Relaxed structures: BaAl2Sn2

One point defect at a time was put into BaAl2Sn2: Al vacancy; Sn-on-Al antisite; Ba vacancy. The perfect cell has 25 atoms. Its lattice was held, and the atoms relaxed.

BaAl2Sn2 (I4/mmm), relaxed in PBEsol (VASP):
{"group": "I4/mmm", "cell": {"a": 4.656, "c": 12.391}, "sites": [["Al", "4d", 0, 0.5, 0.25], ["Ba", "2a", 0, 0, 0], ["Sn", "4e", 0, 0, 0.3738]]}

A neutral Al vacancy in BaAl2Sn2 (I4/mmm), 25-atom cell, relaxed in PBEsol (VASP):
{"group": "I-4", "cell": {"a": 10.411, "c": 12.391}, "sites": [["Al", "2c", 0, 0.5, 0.25], ["Al", "8g", 0.0982, 0.2025, 0.7533], ["Al", "8g", 0.1148, 0.1955, 0.2396], ["Ba", "2a", 0, 0, 0], ["Ba", "8g", 0.1025, 0.7049, 0.4948], ["Sn", "4e", 0, 0, 0.3666], ["Sn", "8g", 0.0889, 0.6725, 0.87], ["Sn", "8g", 0.1004, 0.7011, 0.1252]]}

A neutral Sn-on-Al antisite in BaAl2Sn2 (I4/mmm), 25-atom cell, relaxed in PBEsol (VASP):
{"group": "I-4", "cell": {"a": 10.411, "c": 12.391}, "sites": [["Al", "2c", 0, 0.5, 0.25], ["Al", "8g", 0.0828, 0.2144, 0.2605], ["Al", "8g", 0.1103, 0.1892, 0.7536], ["Ba", "2a", 0, 0, 0], ["Ba", "8g", 0.0988, 0.6994, 0.5087], ["Sn", "2d", 0, 0.5, 0.75], ["Sn", "4e", 0, 0, 0.3762], ["Sn", "8g", 0.0958, 0.6939, 0.1129], ["Sn", "8g", 0.1103, 0.7215, 0.8627]]}

A neutral Ba vacancy in BaAl2Sn2 (I4/mmm), 25-atom cell, relaxed in PBEsol (VASP) (doubtful: the result may have an error that comes from the set-up or the analysis):
{"group": "P-1", "cell": {"a": 9.621, "b": 9.621, "c": 9.621, "alpha": 99.83, "beta": 114.49, "gamma": 114.49}, "sites": [["Al", "2i", 0.0014, 0.2504, 0.7516], ["Al", "2i", 0.1955, 0.0436, 0.1467], ["Al", "2i", 0.1955, 0.55, 0.6507], ["Al", "2i", 0.3978, 0.3491, 0.0431], ["Al", "2i", 0.3991, 0.8536, 0.5503], ["Ba", "2i", 0.0988, 0.9015, 0.6972], ["Ba", "2i", 0.2953, 0.6969, 0.0983], ["Sn", "2i", 0.1085, 0.5279, 0.3307], ["Sn", "2i", 0.1098, 0.2777, 0.0828], ["Sn", "2i", 0.3033, 0.0803, 0.473], ["Sn", "2i", 0.3037, 0.3316, 0.7213], ["Sn", "2i", 0.4994, 0.1236, 0.1229]]}
